Relaxed structures from a DFT study of these cases:
- an O vacancy with added 2 F near the interface of amorphous Al2O3 on bixbyite In2O3(001)
- an O vacancy near the interface of amorphous Al2O3 on bixbyite In2O3(001)

They can include metastable forms and reference structures, such as a clean host or a free molecule. Learned potentials proposed many of the starting structures, and made any amorphous part.

A periodic cell (Al44F2In48O137), relaxed in HSE06:
231
Lattice="10.1571 0 0 0 10.1571 0 0 0 26.5713" pbc="T T T"
O 9.557 3.167 0.001
O 6.482 3.95 0.185
O 1.929 4.478 0.184
O 3.851 9.42 0.336
In 2.648 7.713 0.908
In 0.082 4.918 1.025
In 7.854 2.643 1.137
In 7.59 7.707 1.141
In 0.192 9.785 1.077
In 5.255 0.522 1.244
In 2.697 2.784 1.195
In 5.31 5.382 1.212
O 9.28 1.193 2.098
O 1.166 6.386 2.124
O 6.295 9.055 2.124
O 4.177 4.002 2.233
O 3.98 6.749 2.291
O 1.697 9.1 2.397
O 3.633 1.307 2.514
O 8.739 4.105 2.481
O 6.761 6.292 2.509
O 9.053 8.618 2.471
O 6.474 1.685 2.629
O 1.362 3.597 2.659
In 7.801 0.085 3.329
In 2.632 5.215 3.288
In 9.941 2.649 3.648
In 0.464 7.713 3.641
In 5.506 7.723 3.643
In 4.9 2.64 3.744
In 2.659 0.083 3.942
In 7.795 5.202 4.045
O 3.996 8.663 4.742
O 1.292 1.625 4.753
O 6.436 3.659 4.817
O 9.093 6.777 4.808
O 6.769 9.158 4.849
O 8.715 1.255 4.861
O 3.641 4.115 4.895
O 1.714 6.322 4.868
O 4.059 1.266 5.204
O 6.318 6.422 5.217
O 1.24 9.075 5.192
O 9.214 4.006 5.279
In 2.569 2.651 6.065
In 0.125 0.46 6.205
In 7.758 2.676 6.239
In 5.232 4.894 6.19
In 0.159 5.567 6.23
In 2.669 7.743 6.195
In 7.739 7.757 6.214
In 5.22 9.963 6.202
O 6.36 1.331 7.196
O 1.4 4.069 7.218
O 4.052 6.325 7.203
O 9.155 9.108 7.17
F 4.223 3.149 7.271
O 1.709 1.282 7.534
O 3.631 9.173 7.524
O 9.132 1.732 7.627
O 6.742 4.122 7.578
O 8.729 6.342 7.557
O 1.295 6.852 7.628
O 6.389 8.73 7.612
In 7.744 0.165 8.4
In 2.608 5.381 8.547
In 0.523 2.717 8.751
In 4.843 7.82 8.766
In 9.936 7.814 8.774
In 5.659 2.738 8.887
In 2.694 0.201 9.085
In 7.789 5.249 9.114
F 4.356 4.406 9.303
O 6.39 6.828 9.83
O 4.044 1.758 9.915
O 9.172 3.679 9.861
O 1.31 8.827 9.881
O 8.707 9.224 9.93
O 6.843 1.296 9.966
O 1.68 4.182 10.006
O 3.529 6.622 9.987
O 1.284 1.41 10.334
O 9.197 6.464 10.334
O 4.096 9.243 10.316
O 6.559 4.09 10.428
In 5.222 5.603 11.207
In 5.214 0.572 11.337
In 2.718 2.747 11.319
In 7.875 2.723 11.321
In 0.157 4.929 11.329
In 7.711 7.803 11.285
In 0.12 10.042 11.284
In 2.684 7.94 11.354
O 4.157 4.081 12.193
O 6.298 9.165 12.226
O 9.228 1.401 12.401
O 1.238 6.483 12.383
O 6.457 1.831 12.639
O 6.796 6.384 12.602
O 9.096 8.804 12.622
O 8.822 4.155 12.68
O 4.035 6.913 12.683
O 1.666 9.272 12.671
O 3.639 1.365 12.847
O 1.412 3.695 12.771
In 7.691 0.156 13.428
In 2.762 5.327 13.408
In 4.952 2.792 13.834
In 0.384 7.798 13.801
In 10.043 2.788 13.944
In 5.524 7.769 13.912
In 7.888 5.347 14.156
In 2.563 0.129 14.286
O 3.922 4.35 14.843
O 8.93 7.012 14.884
O 6.978 8.99 14.867
O 4.171 9.117 14.973
O 1.072 1.459 15.111
O 6.744 3.614 15.066
O 8.686 1.145 15.204
O 5.805 1.32 15.198
O 6.149 6.199 15.27
O 2.149 6.307 15.273
O 9.37 4.188 15.382
O 1.11 8.948 15.429
Al 7.274 2.046 15.784
Al 7.982 8.093 15.933
Al 4.779 0.215 16.059
Al 10.139 0.201 16.1
Al 5.995 4.755 16.221
O 3.341 1.212 16.298
Al 3.1 4.984 16.308
O 1.65 3.917 16.458
Al 1.717 7.339 16.68
Al 1.912 2.127 16.771
Al 0.089 4.797 16.765
O 9.127 9.071 16.908
O 4.641 4.106 17.168
O 0.175 6.525 17.246
O 7.447 4.898 17.377
O 7.036 7.653 17.353
O 0.616 1.104 17.548
O 5.632 9.999 17.525
O 7.336 2.108 17.553
O 3.028 6.243 17.619
O 1.434 8.56 17.999
Al 9.833 8.127 18.327
Al 8.006 3.525 18.415
O 9.783 3.981 18.377
Al 7.448 6.327 18.385
O 2.418 2.81 18.531
Al 5.859 8.445 18.475
Al 4.142 3.232 18.603
Al 6.527 0.882 18.708
O 4.18 8.22 18.949
O 5.94 6.507 19.242
Al 0.722 0.703 19.282
Al 3.788 6.417 19.314
Al 2.571 8.75 19.309
O 4.997 1.831 19.39
O 8.764 6.966 19.418
Al 1.083 3.58 19.472
O 6.819 9.438 19.566
O 9.72 9.513 19.616
O 6.901 3.923 19.71
O 4.199 4.583 19.719
O 2.416 0.273 19.785
O 7.694 1.458 20.043
O 2.194 7.252 20.136
O 0.256 2.17 20.199
O 1.808 4.715 20.616
Al 5.892 5.285 20.608
Al 8.211 9.86 20.655
Al 3.922 1.006 20.778
Al 6.477 2.57 20.918
O 4.369 6.349 21.201
Al 8.497 6.82 21.229
O 3.077 2.423 21.529
Al 3.608 4.21 21.489
Al 1.564 6.294 21.465
Al 9.281 2.274 21.623
O 5.533 1.215 21.738
O 7.253 5.714 21.686
O 5.426 3.932 21.788
O 7.842 8.398 21.786
O 3.723 9.483 21.776
O 9.999 6.168 21.942
O 9.141 0.537 22.033
O 7.762 2.976 22.095
Al 3.99 7.723 22.223
O 0.187 3.389 22.557
O 2.354 7.299 22.763
O 1.459 0.93 22.942
Al 1.865 2.799 22.903
O 2.758 4.467 23.048
Al 6.897 4.223 23.086
Al 2.913 10.143 23.192
Al 6.909 8.31 23.343
Al 10.137 0.047 23.405
Al 9.94 4.977 23.355
Al 5.699 1.183 23.484
O 5.201 7.748 23.521
O 0.101 8.538 23.936
O 6.871 10.023 23.989
O 4.078 0.903 24.124
O 8.411 4.706 24.119
O 6.141 2.724 24.172
O 6.101 5.39 24.157
O 7.936 7.401 24.42
O 0.873 5.83 24.492
Al 1.741 7.634 24.49
O 2.492 9.291 24.619
O 1.66 2.996 24.674
O 9.463 1.007 24.792
Al 4.83 6.341 24.917
Al 2.386 4.753 25.019
Al 7.486 5.826 25.218
Al 7.897 0.32 25.389
O 3.135 6.783 25.377
Al 9.441 7.771 25.39
O 4.178 4.588 25.511
Al 0.438 2.175 25.615
Al 5.289 3.215 25.631
Al 3.196 0.418 25.746
O 6.046 6.71 26.288
O 0.871 8.032 26.303
O 8.6 9.124 26.323
O 4.201 1.95 26.433
O 6.911 1.138 26.525
O 8.789 6.324 26.51
O 1.556 1.083 26.562

A periodic cell (Al44F2In48O137), relaxed in r2SCAN:
231
Lattice="10.1571 0 0 0 10.1571 0 0 0 26.5713" pbc="T T T"
O 6.551 4.005 0.121
O 1.951 4.521 0.193
O 3.865 9.408 0.318
In 2.645 7.707 0.901
In 0.084 4.936 1.016
In 7.867 2.658 1.127
In 7.582 7.706 1.13
In 0.194 9.783 1.06
In 5.259 0.527 1.237
In 2.699 2.79 1.178
In 5.294 5.384 1.177
O 9.287 1.198 2.083
O 1.17 6.401 2.118
O 6.295 9.063 2.119
O 4.192 3.995 2.218
O 3.981 6.753 2.286
O 1.705 9.104 2.385
O 3.635 1.309 2.502
O 8.743 4.116 2.473
O 6.753 6.286 2.495
O 9.053 8.617 2.458
O 6.486 1.703 2.615
O 1.365 3.603 2.648
In 7.806 0.087 3.319
In 2.639 5.221 3.279
In 9.942 2.654 3.64
In 0.464 7.722 3.638
In 5.503 7.721 3.634
In 4.906 2.643 3.737
In 2.66 0.087 3.933
In 7.791 5.207 4.036
O 1.292 1.627 4.741
O 3.994 8.668 4.736
O 6.438 3.66 4.813
O 9.092 6.784 4.801
O 6.77 9.164 4.843
O 8.711 1.257 4.857
O 3.643 4.124 4.885
O 1.718 6.322 4.864
O 4.059 1.274 5.203
O 6.316 6.426 5.214
O 1.237 9.078 5.19
O 9.219 4.007 5.274
In 2.569 2.658 6.055
In 0.124 0.462 6.201
In 7.759 2.681 6.237
In 5.232 4.895 6.189
In 0.16 5.571 6.226
In 2.67 7.746 6.192
In 7.739 7.76 6.209
In 5.219 9.966 6.197
O 6.349 1.341 7.198
O 1.4 4.072 7.212
O 4.058 6.333 7.202
O 9.157 9.11 7.169
F 4.212 3.168 7.276
O 1.712 1.285 7.526
O 3.628 9.179 7.519
O 9.129 1.734 7.628
O 6.745 4.128 7.576
O 8.729 6.343 7.553
O 1.299 6.856 7.627
O 6.391 8.732 7.611
In 7.743 0.165 8.4
In 2.614 5.376 8.541
In 0.526 2.717 8.747
In 4.843 7.822 8.764
In 9.937 7.813 8.774
In 5.658 2.74 8.884
In 2.694 0.203 9.081
In 7.789 5.251 9.114
F 4.373 4.42 9.304
O 6.394 6.832 9.827
O 4.041 1.764 9.907
O 9.173 3.678 9.857
O 1.312 8.826 9.879
O 8.704 9.225 9.937
O 6.845 1.29 9.972
O 1.689 4.178 10.005
O 3.525 6.62 9.989
O 1.28 1.408 10.336
O 9.198 6.465 10.337
O 4.101 9.242 10.316
O 6.56 4.088 10.434
In 5.218 5.605 11.202
In 5.213 0.574 11.341
In 2.715 2.74 11.322
In 7.88 2.719 11.321
In 0.157 4.926 11.327
In 7.711 7.802 11.291
In 0.118 10.039 11.288
In 2.682 7.944 11.356
O 4.159 4.076 12.19
O 6.289 9.159 12.237
O 9.235 1.4 12.408
O 1.236 6.486 12.369
O 6.46 1.835 12.644
O 6.794 6.38 12.608
O 9.096 8.796 12.637
O 8.819 4.155 12.685
O 4.035 6.917 12.685
O 1.664 9.274 12.68
O 3.64 1.36 12.848
O 1.41 3.691 12.774
In 7.69 0.158 13.434
In 2.757 5.328 13.4
In 4.956 2.803 13.836
In 0.397 7.787 13.815
In 5.519 7.774 13.922
In 10.038 2.791 13.955
In 7.888 5.353 14.161
In 2.563 0.137 14.292
O 3.913 4.357 14.841
O 8.933 7.018 14.906
O 6.973 9.002 14.884
O 4.16 9.108 14.999
O 1.081 1.473 15.125
O 6.745 3.62 15.068
O 8.694 1.155 15.208
O 5.807 1.317 15.194
O 6.138 6.207 15.281
O 2.134 6.33 15.259
O 9.37 4.202 15.395
O 1.113 8.96 15.446
Al 7.275 2.05 15.783
Al 7.987 8.11 15.944
Al 4.779 0.22 16.067
Al 10.139 0.217 16.111
Al 6.006 4.762 16.232
O 3.35 1.228 16.323
Al 3.105 5.002 16.303
O 1.655 3.938 16.463
Al 1.726 7.378 16.668
Al 1.915 2.146 16.781
Al 0.096 4.819 16.774
O 9.127 9.09 16.924
O 4.647 4.113 17.167
O 0.191 6.549 17.257
O 7.462 4.903 17.376
O 7.041 7.657 17.356
O 5.644 10.001 17.524
O 0.608 1.129 17.56
O 7.341 2.115 17.55
O 3.044 6.269 17.605
O 1.444 8.592 17.997
Al 9.845 8.136 18.337
Al 8.02 3.527 18.418
O 9.794 3.998 18.388
Al 7.456 6.331 18.386
O 2.421 2.825 18.54
Al 5.865 8.449 18.476
Al 4.148 3.236 18.601
Al 6.538 0.884 18.703
O 4.187 8.236 18.958
O 5.94 6.509 19.236
Al 0.725 0.718 19.291
Al 3.8 6.427 19.304
Al 2.578 8.769 19.31
O 5.007 1.836 19.386
O 8.769 6.973 19.423
Al 1.091 3.596 19.486
O 6.826 9.438 19.571
O 9.73 9.52 19.63
O 6.905 3.933 19.705
O 4.199 4.59 19.718
O 2.423 0.293 19.788
O 7.704 1.464 20.031
O 2.187 7.261 20.118
O 0.267 2.184 20.215
O 1.814 4.725 20.642
Al 5.896 5.289 20.604
Al 8.213 9.87 20.661
Al 3.933 1.014 20.774
Al 6.492 2.573 20.912
O 4.376 6.355 21.201
Al 8.496 6.828 21.232
O 3.09 2.432 21.535
Al 3.619 4.224 21.5
Al 1.549 6.318 21.45
Al 9.305 2.289 21.642
O 5.551 1.212 21.732
O 7.251 5.723 21.689
O 5.436 3.932 21.783
O 7.847 8.406 21.792
O 3.729 9.485 21.768
O 9.992 6.172 21.946
O 9.139 0.549 22.039
O 7.779 2.99 22.085
Al 3.995 7.728 22.221
O 0.212 3.396 22.583
O 2.35 7.304 22.751
O 1.463 0.935 22.943
Al 1.895 2.804 22.925
Al 6.899 4.226 23.079
O 2.804 4.465 23.082
Al 2.915 10.142 23.183
Al 6.918 8.3 23.348
Al 10.139 0.047 23.402
Al 9.935 4.981 23.363
Al 5.707 1.175 23.478
O 5.2 7.756 23.527
O 0.094 8.534 23.924
O 6.878 10.016 23.989
O 4.083 0.902 24.114
O 8.408 4.685 24.124
O 6.091 5.387 24.148
O 6.15 2.722 24.157
O 7.935 7.366 24.416
O 0.868 5.837 24.493
Al 1.734 7.634 24.478
O 2.494 9.286 24.611
O 1.694 2.997 24.698
O 9.471 1.009 24.79
Al 4.841 6.366 24.903
Al 2.413 4.777 25.027
Al 7.476 5.781 25.244
O 3.132 6.769 25.346
Al 7.902 0.325 25.385
Al 9.434 7.752 25.378
Al 0.451 2.173 25.609
Al 5.317 3.219 25.624
O 4.205 4.598 25.562
Al 3.207 0.415 25.736
O 6.045 6.738 26.278
O 0.869 8.025 26.289
O 8.596 9.118 26.306
O 4.221 1.954 26.423
O 6.913 1.16 26.509
O 8.791 6.313 26.512
O 1.571 1.077 26.553
O 9.578 3.175 26.562

A periodic cell (Al44F2In48O137), relaxed in r2SCAN:
231
Lattice="10.1571 0 0 0 10.1571 0 0 0 26.5713" pbc="T T T"
O 6.549 3.995 0.137
O 1.964 4.503 0.189
O 3.884 9.415 0.317
In 2.659 7.715 0.891
In 0.093 4.935 0.998
In 0.204 9.786 1.045
In 7.88 2.657 1.127
In 7.591 7.707 1.119
In 5.275 0.531 1.242
In 2.71 2.785 1.183
In 5.297 5.383 1.171
O 9.303 1.201 2.081
O 1.185 6.404 2.075
O 6.312 9.066 2.112
O 4.199 4.001 2.246
O 3.997 6.758 2.276
O 9.065 8.62 2.437
O 1.723 9.119 2.362
O 3.656 1.317 2.524
O 8.756 4.121 2.458
O 6.755 6.29 2.49
O 6.495 1.706 2.625
O 1.379 3.601 2.648
In 7.825 0.086 3.313
In 2.654 5.219 3.26
In 9.956 2.656 3.643
In 0.482 7.724 3.596
In 5.517 7.729 3.626
In 4.916 2.646 3.76
In 2.648 0.123 3.934
In 7.774 5.203 4.017
O 4.011 8.706 4.71
O 1.309 1.661 4.768
O 6.431 3.673 4.827
O 1.747 6.333 4.787
O 9.086 6.788 4.753
O 6.792 9.16 4.836
O 8.723 1.253 4.854
O 3.661 4.123 4.956
O 1.242 9.1 5.133
O 9.183 4.008 5.236
O 6.306 6.444 5.231
O 4.073 1.321 5.268
In 2.587 2.681 6.125
In 0.132 5.583 6.148
In 2.677 7.772 6.136
In 0.136 0.443 6.201
In 7.768 2.677 6.223
In 5.219 4.932 6.213
In 7.794 7.763 6.213
In 5.241 9.953 6.177
O 1.284 4.064 7.145
O 6.345 1.336 7.184
O 9.195 9.086 7.18
O 4.013 6.338 7.287
O 1.245 6.923 7.396
O 1.733 1.272 7.519
O 3.667 9.167 7.496
O 9.121 1.72 7.62
O 6.685 4.101 7.574
O 8.723 6.305 7.558
O 6.426 8.729 7.593
F 4.013 3.509 7.68
In 7.806 0.112 8.4
In 2.397 5.387 8.482
In 4.902 7.794 8.714
In 5.676 2.614 8.837
In 0.522 2.654 8.761
In 10.022 7.656 8.889
In 2.682 0.155 9.065
In 7.736 5.242 9.104
O 9.173 3.692 9.848
O 1.269 8.964 9.81
O 4.082 1.649 9.883
O 1.887 3.882 9.853
F 3.909 6.038 9.906
O 6.34 6.813 9.871
O 8.708 9.162 9.947
O 6.87 1.224 9.964
O 1.372 6.415 10.004
O 6.405 4.016 10.328
O 4.023 8.998 10.284
O 1.263 1.368 10.373
O 8.957 6.401 10.424
In 0.248 4.996 11.21
In 5.176 0.463 11.316
In 2.714 2.643 11.337
In 7.866 2.724 11.303
In 2.462 7.75 11.255
In 7.669 7.821 11.302
In 0.084 10.036 11.293
In 5.365 5.536 11.41
O 4.17 4.006 12.194
O 6.226 9.119 12.262
O 9.194 1.399 12.408
O 6.425 1.807 12.597
O 8.797 4.162 12.645
O 1.125 6.41 12.629
O 3.976 6.851 12.571
O 1.628 9.2 12.637
O 1.403 3.675 12.695
O 6.796 6.399 12.695
O 9.033 8.82 12.666
O 3.637 1.274 12.821
In 7.639 0.163 13.447
In 2.725 5.279 13.436
In 4.938 2.742 13.831
In 10.035 2.804 13.892
In 5.44 7.745 13.939
In 0.311 7.826 13.865
In 7.918 5.329 14.183
In 2.516 0.086 14.255
O 3.862 4.251 14.839
O 6.916 8.987 14.887
O 8.881 7.01 14.966
O 4.126 9.088 14.994
O 1.074 1.495 15.095
O 6.755 3.602 15.071
O 8.68 1.13 15.213
O 5.815 1.29 15.181
O 6.053 6.169 15.282
O 2.276 6.33 15.328
O 9.393 4.191 15.38
O 1.08 9.002 15.431
Al 7.275 2.034 15.784
Al 7.948 8.134 15.959
Al 4.767 0.201 16.053
Al 10.123 0.227 16.097
Al 6.023 4.737 16.243
O 3.349 1.217 16.3
Al 3.141 4.972 16.324
O 1.663 3.935 16.474
Al 1.917 2.139 16.747
Al 1.787 7.301 16.738
Al 0.103 4.798 16.775
O 9.114 9.089 16.931
O 4.663 4.089 17.17
O 0.217 6.525 17.258
O 7.476 4.895 17.378
O 7.012 7.641 17.356
O 0.615 1.124 17.544
O 5.633 9.994 17.519
O 7.338 2.109 17.55
O 3.056 6.208 17.679
O 1.468 8.569 17.993
Al 9.858 8.133 18.322
Al 8.029 3.514 18.422
O 9.799 3.985 18.389
Al 7.456 6.326 18.388
O 2.43 2.811 18.538
Al 5.86 8.446 18.478
Al 4.153 3.22 18.608
Al 6.538 0.875 18.698
O 4.193 8.222 18.976
Al 0.74 0.72 19.278
Al 3.817 6.409 19.34
O 5.948 6.493 19.253
Al 2.584 8.76 19.323
O 5.015 1.822 19.388
O 8.777 6.97 19.413
Al 1.106 3.592 19.48
O 6.836 9.432 19.561
O 9.748 9.516 19.618
O 6.919 3.92 19.711
O 4.223 4.565 19.733
O 2.432 0.287 19.786
O 7.714 1.456 20.024
O 2.195 7.264 20.144
O 0.28 2.18 20.211
O 1.828 4.719 20.642
Al 5.915 5.269 20.61
Al 8.229 9.864 20.648
Al 3.943 1.005 20.773
Al 6.507 2.559 20.915
O 4.383 6.335 21.216
Al 8.509 6.822 21.225
O 3.105 2.423 21.538
Al 3.638 4.213 21.506
Al 1.56 6.307 21.462
Al 9.321 2.281 21.64
O 5.563 1.202 21.732
O 7.269 5.714 21.691
O 5.456 3.918 21.795
O 7.857 8.402 21.781
O 3.738 9.477 21.769
O 10.002 6.165 21.948
O 9.153 0.541 22.03
O 7.794 2.976 22.089
Al 4.002 7.72 22.223
O 0.224 3.389 22.583
O 2.364 7.294 22.763
O 1.474 0.929 22.939
Al 1.907 2.797 22.922
Al 6.913 4.215 23.082
O 2.818 4.458 23.084
Al 2.927 10.139 23.185
Al 6.929 8.301 23.338
Al 10.151 0.041 23.394
Al 9.945 4.974 23.364
Al 5.718 1.173 23.478
O 5.213 7.753 23.524
O 0.107 8.529 23.913
O 6.889 10.015 23.985
O 4.094 0.904 24.116
O 8.419 4.68 24.125
O 6.102 5.381 24.147
O 6.165 2.715 24.163
O 7.946 7.367 24.404
O 0.882 5.824 24.494
Al 1.746 7.633 24.483
O 2.508 9.286 24.613
O 1.71 2.987 24.694
O 9.484 1.005 24.784
Al 4.853 6.365 24.9
Al 2.425 4.765 25.024
Al 7.488 5.788 25.233
Al 7.913 0.328 25.379
O 3.147 6.771 25.352
Al 9.444 7.756 25.369
Al 0.464 2.17 25.603
Al 5.329 3.216 25.627
O 4.218 4.596 25.563
Al 3.22 0.416 25.736
O 6.059 6.736 26.272
O 0.879 8.027 26.274
O 8.605 9.118 26.295
O 4.232 1.955 26.431
O 6.927 1.158 26.511
O 8.8 6.315 26.501
O 1.584 1.078 26.552
O 9.586 3.172 26.551
